Relaxed surfaces of CuVO3 (R-3)

Miller indices refer to the conventional cell with roughly a = 5.0 Å, c = 14.3 Å. A slab's termination, or an adsorbate's site, needn't be the most stable one. Unless it was free, the lattice is the bulk crystal's, which may come from another functional.

A (10-17) slab (12 Cu, 36 O and 12 V atoms), relaxed in r2SCAN+U with the first 26 atoms held:
60
Lattice="4.9436 0 0 -2.4718 11.0685 0 0 0 26.1927" pbc="T T F"
O 1.534 5.742 10.967
O 0.893 0.984 11.06
Cu 2.472 10.201 11.227
Cu 0 8.595 11.279
O -0.893 6.745 11.445
O 3.41 1.986 11.538
O 1.831 8.211 12.145
O 0.641 3.381 12.204
V 0 5.016 12.153
V 2.472 6.576 12.196
O -0.938 9.606 12.811
O 3.365 4.848 12.904
Cu 0 1.391 13.122
Cu 2.472 2.997 13.07
O 1.579 10.609 13.289
O 0.938 5.85 13.382
O 1.831 1.006 13.989
O 3.113 7.245 14.048
V 2.472 8.88 13.997
V 0 10.44 14.04
O 4.006 2.402 14.654
O 0.893 8.712 14.747
Cu 0 6.861 14.914
Cu 2.472 5.255 14.966
O 1.579 3.404 15.133
O -1.534 9.714 15.225
O -1.04 8.903 7.374
O 1.534 9.866 7.648
Cu -0.052 0.478 8.081
V 0.003 9.765 8.449
O 1.843 0.339 8.47
V 2.564 8.239 8.549
O 3.017 6.602 8.577
O 4.037 1.86 9.139
O 0.873 8.092 9.175
Cu 2.454 4.767 9.445
Cu -0.073 6.33 9.464
O 1.603 2.927 9.609
O -1.533 9.061 9.804
V 2.498 1.135 10.289
V 0.043 2.72 10.33
O -0.605 4.368 10.267
O 0.662 10.56 10.352
O -0.662 4.896 15.84
O 3.077 0.02 15.926
V 2.429 1.667 15.863
V -0.026 3.253 15.904
O 1.533 6.395 16.389
O 0.869 1.461 16.584
Cu 0.073 9.126 16.728
Cu 2.49 10.689 16.747
O -0.873 7.364 17.018
O 3.378 2.528 17.053
V 2.38 7.218 17.644
O 1.927 8.854 17.616
O 0.628 4.049 17.723
V -0.003 5.691 17.743
Cu 2.524 3.909 18.112
O 3.41 5.59 18.544
O 1.04 6.553 18.818
